Relaxed structures: P4/mmm PdHg(110) on P21 Te2O5(001)

6 cells of PdHg(110) on 4 of Te2O5(001), with [2-21] along [010]; the film is strained by +3.3% and −0.1% in the plane and −2.1% along its normal. The learned potential PET-MAD placed the film on the substrate, for up to three pairs of terminations. DFT then relaxed up to 6 Å on each side of the interface, with the rest of the substrate held and the rest of the film rigid, and the same atoms of each slab alone.

The strained slab of P4/mmm PdHg(110) alone (36 Hg and 36 Pd atoms), relaxed in r2SCAN+rVV10:
72
Lattice="-9.3615 0 0 -4.6808 -10.7413 0 0 0 24" pbc="T T F"
Hg -11.284 -9.557 6.625
Hg -5.824 -7.765 6.625
Hg -9.724 -5.977 6.625
Hg -4.264 -4.186 6.625
Hg -8.165 -2.397 6.626
Hg -2.703 -0.606 6.625
Pd -4.652 -10.452 6.974
Pd -8.553 -8.661 6.974
Pd -3.093 -6.871 6.974
Pd -6.994 -5.082 6.975
Pd -1.536 -3.289 6.975
Pd -5.434 -1.5 6.974
Hg -9.334 -10.451 8.901
Pd -6.603 -9.557 8.883
Hg -3.873 -8.662 8.901
Pd -10.504 -7.767 8.884
Hg -7.774 -6.871 8.903
Pd -5.043 -5.976 8.884
Hg -2.312 -5.081 8.902
Pd -8.945 -4.185 8.883
Hg -6.214 -3.291 8.902
Pd -3.485 -2.395 8.885
Hg -0.753 -1.5 8.902
Pd -7.383 -0.606 8.884
Pd -4.653 -10.452 10.946
Pd -8.554 -8.662 10.946
Pd -3.092 -6.872 10.946
Pd -6.993 -5.081 10.946
Pd -1.533 -3.291 10.946
Pd -5.433 -1.501 10.946
Hg -11.284 -9.557 10.971
Hg -5.823 -7.767 10.971
Hg -9.724 -5.976 10.971
Hg -4.263 -4.186 10.971
Hg -8.164 -2.397 10.971
Hg -2.703 -0.605 10.971
Hg -9.333 -10.452 13.048
Pd -6.604 -9.557 13.046
Hg -3.873 -8.662 13.048
Pd -10.504 -7.767 13.046
Hg -7.773 -6.872 13.048
Pd -5.043 -5.977 13.046
Hg -2.312 -5.082 13.048
Pd -8.944 -4.187 13.046
Hg -6.213 -3.291 13.048
Pd -3.483 -2.397 13.046
Hg -0.752 -1.501 13.048
Pd -7.384 -0.606 13.046
Pd -4.648 -10.451 15.14
Hg -11.282 -9.557 15.123
Pd -8.549 -8.661 15.14
Hg -5.821 -7.767 15.123
Pd -3.088 -6.871 15.14
Hg -9.722 -5.977 15.123
Pd -6.989 -5.081 15.14
Hg -4.261 -4.186 15.123
Pd -1.528 -3.291 15.14
Hg -8.162 -2.396 15.123
Pd -5.428 -1.5 15.14
Hg -2.701 -0.606 15.123
Pd -6.601 -9.558 17.066
Pd -10.501 -7.768 17.066
Pd -5.041 -5.977 17.066
Pd -8.941 -4.187 17.066
Pd -3.48 -2.397 17.066
Pd -7.381 -0.607 17.066
Hg -9.332 -10.454 17.416
Hg -3.871 -8.663 17.416
Hg -7.772 -6.873 17.416
Hg -2.311 -5.083 17.416
Hg -6.212 -3.293 17.416
Hg -0.751 -1.503 17.416
